Relaxed structures: F-43m LiAlGe(110) on F-43m InP(110)

1 cell of LiAlGe(110) on 1 of InP(110), with [1-10] along [1-10]; the film is strained by −1.1% and −1.1% in the plane and +0.5% along its normal. The learned potential PET-MAD placed the film on the substrate, for up to three pairs of terminations. DFT then relaxed up to 6 Å on each side of the interface, with the rest of the substrate held and the rest of the film rigid, and the same atoms of each slab alone.

The interface (11 Al, 11 Ge, 11 In, 11 Li and 11 P atoms), relaxed in r2SCAN+rVV10:
55
Lattice="4.162 0 0 0 5.886 0 0 0 57.6" pbc="T T F"
P 2.079 4.235 6.535
In 4.16 5.468 7.196
In 2.084 2.93 8.755
P 0.002 1.466 8.855
P 2.082 4.383 10.889
In 0.002 5.865 10.949
P 0 1.472 12.995
In 2.081 2.943 12.995
In 0 0 15.076
P 2.081 4.415 15.076
P 0 1.472 17.157
In 2.081 2.943 17.157
In 0 0 19.238
P 2.081 4.415 19.238
P 0 1.472 21.319
In 2.081 2.943 21.319
P 2.073 4.407 23.41
In 4.154 5.873 23.382
P 4.148 1.466 25.443
In 2.067 2.93 25.494
In 4.14 0.026 27.53
P 2.059 4.384 27.606
Ge 4.137 1.636 29.65
Al 2.056 3.042 29.609
Li 2.057 0.114 29.651
Al 4.136 0.129 31.741
Ge 2.055 4.529 31.724
Li 4.136 3.058 31.764
Li 2.054 0.097 33.849
Ge 4.135 1.585 33.859
Al 2.054 3.056 33.853
Al 4.135 0.12 35.968
Li 4.133 3.05 35.968
Ge 2.054 4.529 35.97
Li 2.052 0.106 38.084
Ge 4.135 1.586 38.085
Al 2.054 3.063 38.084
Al 4.135 0.12 40.2
Li 4.133 3.05 40.199
Ge 2.054 4.529 40.201
Li 2.052 0.106 42.315
Ge 4.135 1.586 42.316
Al 2.054 3.063 42.315
Al 4.135 0.12 44.431
Li 4.133 3.05 44.431
Ge 2.054 4.529 44.432
Li 2.053 0.097 46.542
Ge 4.135 1.576 46.524
Al 2.054 3.053 46.548
Li 4.132 3.073 48.619
Al 4.135 0.181 48.719
Ge 2.053 4.571 48.671
Al 2.052 2.667 50.32
Ge 4.134 1.517 50.889
Li 2.053 5.809 51.1

The strained slab of F-43m LiAlGe(110) alone (11 Al, 11 Ge and 11 Li atoms), relaxed in r2SCAN+rVV10:
33
Lattice="4.162 0 0 0 5.886 0 0 0 35.84" pbc="T T F"
Li 2.047 5.824 6.992
Ge 4.129 1.533 7.203
Al 2.048 2.701 7.772
Al 4.129 0.182 9.399
Ge 2.048 4.59 9.424
Li 4.129 3.093 9.515
Li 2.048 0.103 11.571
Ge 4.129 1.591 11.577
Al 2.048 3.065 11.579
Al 4.13 0.134 13.688
Li 4.128 3.063 13.688
Ge 2.048 4.543 13.689
Li 2.046 0.12 15.803
Ge 4.129 1.6 15.805
Al 2.049 3.077 15.803
Al 4.13 0.134 17.919
Li 4.128 3.063 17.919
Ge 2.048 4.543 17.92
Li 2.046 0.12 20.034
Ge 4.129 1.6 20.036
Al 2.049 3.077 20.035
Al 4.13 0.134 22.15
Li 4.128 3.063 22.15
Ge 2.048 4.543 22.151
Ge 4.13 1.59 24.243
Li 2.047 0.111 24.261
Al 2.049 3.067 24.267
Li 4.127 3.087 26.338
Al 4.129 0.195 26.438
Ge 2.048 4.585 26.391
Al 2.047 2.681 28.039
Ge 4.128 1.531 28.609
Li 2.047 5.822 28.82
